Relaxed crystal structures

Li3PS4 (P-43m), relaxed in r2SCAN:
{"group": "P-43m", "cell": {"a": 5.983}, "sites": [["Li", "3c", 0, 0.5, 0.5], ["P", "1b", 0.5, 0.5, 0.5], ["S", "4e", 0.3021, 0.3021, 0.3021]]}

Li3PS4 (P63mc), relaxed in r2SCAN:
{"group": "P6_3mc", "cell": {"a": 7.641, "c": 6.253}, "sites": [["Li", "6c", 0.1754, 0.8246, 0.269], ["P", "2b", "1/3", "2/3", -0.2323], ["S", "2b", "1/3", "2/3", 0.4423], ["S", "6c", 0.1867, 0.8133, 0.8776]]}

Li3PS4 (R3c), relaxed in r2SCAN:
{"group": "R3c", "cell": {"a": 9.453, "c": 12.074}, "sites": [["Li", "18b", 0.2513, 0.2403, 0.237], ["P", "6a", 0, 0, -0.0099], ["S", "6a", 0, 0, 0.1611], ["S", "18b", 0.0319, 0.2194, 0.9369]]}

LiZnPS4 (I41), relaxed in r2SCAN:
{"group": "I4_1", "cell": {"a": 5.018, "c": 23.843}, "sites": [["P", "4a", 0, 0, 0], ["Zn", "4a", 0, 0, 0.5015], ["Li", "4a", 0, 0, 0.1333], ["S", "8b", 0.2239, 0.2202, 0.0548], ["S", "8b", 0.7874, 0.2389, 0.9456]]}

ZnPS3 (I41), relaxed in r2SCAN:
{"group": "I4_1", "cell": {"a": 13.104, "c": 10.545}, "sites": [["Zn", "8b", -0.0284, 0.2077, 0.1224], ["P", "8b", 0.0862, 1.0044, 0.0324], ["S", "8b", 0.1316, 0.9216, 0.1852], ["S", "8b", 0.1247, 0.1536, 0.0439], ["S", "8b", 0.1243, 0.937, 0.8646]]}

ZnPS3 (P42), relaxed in r2SCAN:
{"group": "P4_2", "cell": {"a": 9.129, "c": 6.841}, "sites": [["Zn", "4d", 0.1946, 0.7272, 0.036], ["P", "4d", 0.0933, 0.4161, -0.1447], ["S", "4d", 0.051, 0.2723, 0.0755], ["S", "4d", 0.2859, 0.5231, -0.1049], ["S", "4d", 0.0713, 0.3304, 0.5829]]}

Li3PS4 (I41), relaxed in r2SCAN:
{"group": "I4_1", "cell": {"a": 5.313, "c": 22.803}, "sites": [["P", "4a", 0, 0, 0], ["Li", "4a", 0, 0, 0.4979], ["Li", "4a", 0, 0, 0.1316], ["Li", "4a", 0, 0, 0.6327], ["S", "8b", 0.2192, 0.2127, 0.0537], ["S", "8b", 0.7824, 0.2206, 0.9449]]}
